Crystal record: Ag4Y3SbO4S4 (I4mm)

This crystal was derived from AgBiOS (P4/nmm; itself a constructed crystal) by replacing 25% of the Bi by Sb in an ordered pattern, then replacing Bi by Y.

We optimised the atoms and lattice with plane-wave r2SCAN in VASP, keeping the symmetry. We then ran the hybrid HSE06 (VASP) on the result. For comparison we relaxed it with PBEsol (VASP) and the machine-learned potential SevenNet-0.

Computing times, on virtual CPUs of a shared Intel Xeon server
Method | k-points | One run
r2SCAN (VASP) | 6×6×6 | 4.6 min on 4 CPUs
PBEsol (VASP) | 6×6×6 | 4 min on 2 CPUs
TM (VASP) | 6×6×6 | 13 min on 4 CPUs
HSE06 (VASP) | 6×6×6 | 74 min on 16 CPUs
SevenNet-0 | n/a | under 1 s on 1 CPU
One run is the wall time to compute the 16-atom cell from scratch, at fixed geometry with those k-points, plus any analysis of its bands, orbitals and charges, which differs between methods. HSE06 (VASP) takes its exact exchange from every second k-point along each axis.

A machine-learned potential finds that this structure, once disturbed, distorts and gains at least 20 meV per atom. Spin-orbit coupling is left out of the properties listed below, though the crystal holds Sb. The formation energy's elemental references include the S8 molecule.

Property | r2SCAN | HSE06 | PBEsol | SevenNet-0
Band gap (eV) | 1.79 | 2.36 | 1.48 | n/a
Formation energy (eV/atom) | −1.823 | n/a | −1.688 | −1.597
Volume per atom (Å³) | 17.00 | n/a | 16.35 | 17.29
Harmonic-mean electron mass (m_e) | 0.549 | n/a | 0.477 | n/a

In r2SCAN the gap is indirect; the valence edge is mainly S p and Ag d.

At 0 K, SevenNet-0 finds it unstable, with imaginary vibration at the zone centre (down to 51i cm⁻¹).

data_Ag4Y3SbO4S4
_symmetry_space_group_name_H-M 'I4mm'
_symmetry_Int_Tables_number 107
_cell_length_a 5.475
_cell_length_b 5.475
_cell_length_c 18.146
_cell_angle_alpha 90
_cell_angle_beta 90
_cell_angle_gamma 90
loop_
_atom_site_label
_atom_site_fract_x
_atom_site_fract_y
_atom_site_fract_z
O1 0.2544 0.2544 0.4999
S1 0 0 0.146
S2 0 0 0.6426
S3 0 0.5 0.3501
Ag1 0.2509 0.2509 0.2511
Sb1 0 0 0.9433
Y1 0 0 0.4348
Y2 0 0.5 0.0646

Y has 4 O at 2.26 to 2.30 and 4 S at 3.08 to 3.14 Å; Sb has 4 O at 2.16 Å.